Relaxed structures from a DFT study of atomic Cl on the Pd(111) surface; 1.7 Cl atoms/nm²

They can include metastable forms, forms that only their symmetry keeps from distorting, and reference structures, such as a clean host or a free molecule. Many lattices were held, and may come from another functional. Learned potentials proposed many of the starting structures, and made any amorphous part.

A slab (1 Cl and 54 Pd atoms), relaxed in rev-vdW-DF2 with the first 18 atoms held:
55
Lattice="8.2915 0 0 -4.1457 7.1806 0 0 0 24.8" pbc="T T F"
Pd 0 1.596 5.5
Pd 2.764 1.596 5.5
Pd 5.528 1.596 5.5
Pd -1.382 3.989 5.5
Pd 1.382 3.989 5.5
Pd 4.146 3.989 5.5
Pd -2.764 6.383 5.5
Pd 0 6.383 5.5
Pd 2.764 6.383 5.5
Pd 1.382 0.798 7.757
Pd 4.146 0.798 7.757
Pd 6.91 0.798 7.757
Pd 0 3.191 7.757
Pd 2.764 3.191 7.757
Pd 5.528 3.191 7.757
Pd -1.382 5.585 7.757
Pd 1.382 5.585 7.757
Pd 4.146 5.585 7.757
Pd 2.763 0 10.002
Pd 5.528 0 10.002
Pd 8.29 0 10.002
Pd 1.382 2.394 10.002
Pd 4.145 2.394 10.002
Pd 6.909 2.392 10.002
Pd 0.001 4.788 10.002
Pd 2.763 4.788 10.002
Pd 5.526 4.788 10.002
Pd 2.764 1.596 12.25
Pd 2.764 6.383 12.249
Pd -0.001 1.6 12.254
Pd 5.528 1.6 12.254
Pd -1.382 3.989 12.257
Pd 1.378 3.988 12.254
Pd 4.149 3.988 12.254
Pd -2.761 6.38 12.254
Pd -0.003 6.38 12.254
Pd 1.384 0.799 14.491
Pd 4.144 0.799 14.491
Pd 6.91 0.8 14.491
Pd 0.005 3.189 14.524
Pd 2.764 3.189 14.491
Pd 5.523 3.189 14.524
Pd -1.382 5.59 14.524
Pd 1.381 5.584 14.491
Pd 4.147 5.584 14.491
Pd 2.764 4.804 16.745
Pd 1.397 7.172 16.745
Pd 4.131 7.172 16.745
Pd -1.382 2.394 16.774
Pd 1.334 2.421 16.769
Pd 4.195 2.421 16.769
Pd -2.763 4.786 16.774
Pd 0 4.786 16.774
Pd -1.381 7.124 16.768
Cl 2.765 1.594 18.559

A slab (1 Cl and 54 Pd atoms), relaxed in rev-vdW-DF2 with the first 18 atoms held:
55
Lattice="8.2915 0 0 -4.1457 7.1806 0 0 0 24.8" pbc="T T F"
Pd 0 1.596 5.5
Pd 2.764 1.596 5.5
Pd 5.528 1.596 5.5
Pd -1.382 3.989 5.5
Pd 1.382 3.989 5.5
Pd 4.146 3.989 5.5
Pd -2.764 6.383 5.5
Pd 0 6.383 5.5
Pd 2.764 6.383 5.5
Pd 1.382 0.798 7.757
Pd 4.146 0.798 7.757
Pd 6.91 0.798 7.757
Pd 0 3.191 7.757
Pd 2.764 3.191 7.757
Pd 5.528 3.191 7.757
Pd -1.382 5.585 7.757
Pd 1.382 5.585 7.757
Pd 4.146 5.585 7.757
Pd -0.001 0 10
Pd 5.527 0 10
Pd -1.383 2.394 10
Pd 1.383 2.395 10.004
Pd 4.142 2.395 10.003
Pd -2.764 4.788 10.005
Pd -0.002 4.788 10.005
Pd 2.763 4.784 10.004
Pd -1.383 7.179 10.005
Pd -0.001 1.596 12.249
Pd 5.528 1.596 12.249
Pd 2.764 6.384 12.249
Pd 2.764 1.595 12.26
Pd -1.382 3.989 12.259
Pd 1.381 3.99 12.26
Pd 4.146 3.99 12.259
Pd -2.764 6.383 12.258
Pd 0.001 6.384 12.259
Pd 1.388 0.803 14.508
Pd 4.143 0.803 14.508
Pd 6.911 0.8 14.482
Pd 0.006 3.195 14.508
Pd 2.765 3.193 14.497
Pd 5.524 3.195 14.508
Pd -1.38 5.586 14.499
Pd 1.384 5.581 14.508
Pd 4.147 5.581 14.508
Pd 8.276 0.014 16.749
Pd 6.913 2.377 16.75
Pd 2.768 0.027 16.795
Pd 5.549 0.015 16.75
Pd 1.389 2.399 16.763
Pd 4.146 2.4 16.763
Pd 0.024 4.779 16.795
Pd 2.767 4.787 16.763
Pd 5.51 4.779 16.793
Cl -1.383 5.588 18.646

A slab (1 Cl and 54 Pd atoms), relaxed in rev-vdW-DF2 with the first 18 atoms held:
55
Lattice="8.2915 0 0 -4.1457 7.1806 0 0 0 24.8" pbc="T T F"
Pd 0 1.596 5.5
Pd 2.764 1.596 5.5
Pd 5.528 1.596 5.5
Pd -1.382 3.989 5.5
Pd 1.382 3.989 5.5
Pd 4.146 3.989 5.5
Pd -2.764 6.383 5.5
Pd 0 6.383 5.5
Pd 2.764 6.383 5.5
Pd 1.382 0.798 7.757
Pd 4.146 0.798 7.757
Pd 6.91 0.798 7.757
Pd 0 3.191 7.757
Pd 2.764 3.191 7.757
Pd 5.528 3.191 7.757
Pd -1.382 5.585 7.757
Pd 1.382 5.585 7.757
Pd 4.146 5.585 7.757
Pd 2.764 0.003 9.993
Pd 5.53 0 10.001
Pd 8.29 0 10.001
Pd -1.382 2.394 10.005
Pd 1.382 2.394 10.008
Pd 4.147 2.394 10.008
Pd -2.762 4.789 9.998
Pd -0.002 4.789 9.998
Pd 2.764 4.784 10.006
Pd -2.755 6.384 12.243
Pd -0.006 6.383 12.243
Pd 0.008 1.59 12.26
Pd 2.766 1.603 12.267
Pd 5.522 1.59 12.26
Pd -1.381 3.983 12.255
Pd 1.381 3.978 12.255
Pd 4.148 3.979 12.255
Pd 2.765 6.37 12.254
Pd 1.39 0.781 14.506
Pd 4.146 0.778 14.506
Pd 6.913 0.787 14.502
Pd -0.019 3.167 14.52
Pd 5.549 3.167 14.519
Pd -1.379 5.569 14.501
Pd 1.358 5.586 14.507
Pd 4.178 5.59 14.507
Cl 2.77 3.508 14.952
Pd 0.052 0.013 16.757
Pd 5.485 0.012 16.757
Pd 4.178 2.35 16.83
Pd 1.359 2.352 16.829
Pd 6.914 2.355 16.822
Pd -2.745 4.764 16.805
Pd -0.009 4.765 16.805
Pd -1.377 7.162 16.773
Pd 2.769 4.797 16.942
Pd 2.769 6.563 18.807

A slab (1 Cl and 54 Pd atoms), relaxed in rev-vdW-DF2 with the first 18 atoms held:
55
Lattice="8.2915 0 0 -4.1457 7.1806 0 0 0 24.8" pbc="T T F"
Pd 0 1.596 5.5
Pd 2.764 1.596 5.5
Pd 5.528 1.596 5.5
Pd -1.382 3.989 5.5
Pd 1.382 3.989 5.5
Pd 4.146 3.989 5.5
Pd -2.764 6.383 5.5
Pd 0 6.383 5.5
Pd 2.764 6.383 5.5
Pd 1.382 0.798 7.757
Pd 4.146 0.798 7.757
Pd 6.91 0.798 7.757
Pd 0 3.191 7.757
Pd 2.764 3.191 7.757
Pd 5.528 3.191 7.757
Pd -1.382 5.585 7.757
Pd 1.382 5.585 7.757
Pd 4.146 5.585 7.757
Pd 2.76 0.001 10.004
Pd 5.523 0.002 10.001
Pd -1.383 2.396 10.006
Pd 1.378 2.394 10.008
Pd 4.143 2.393 10.001
Pd -0.004 4.788 10.008
Pd 2.758 4.787 9.993
Pd 5.522 4.789 9.998
Pd 4.142 7.179 9.998
Pd 4.132 3.998 12.243
Pd 2.758 6.377 12.243
Pd 0.001 1.601 12.255
Pd 2.757 1.606 12.259
Pd 5.53 1.603 12.254
Pd -1.382 3.998 12.255
Pd 1.366 3.987 12.268
Pd -2.768 6.388 12.254
Pd 0 6.382 12.26
Pd 1.4 0.796 14.517
Pd 4.141 0.806 14.503
Pd 6.907 0.774 14.508
Pd 2.766 3.207 14.505
Pd 5.495 3.217 14.508
Pd -1.383 5.617 14.52
Pd 1.385 5.594 14.508
Pd 4.146 5.596 14.501
Cl -0.297 3.036 14.945
Pd 0.006 0.005 16.804
Pd 2.776 0.024 16.819
Pd 1.413 2.398 16.821
Pd 4.094 2.433 16.759
Pd -2.77 4.816 16.804
Pd 0.003 4.839 16.835
Pd 2.76 4.802 16.773
Pd 1.375 7.14 16.758
Pd 6.881 2.395 16.939
Pd 5.357 1.513 18.81
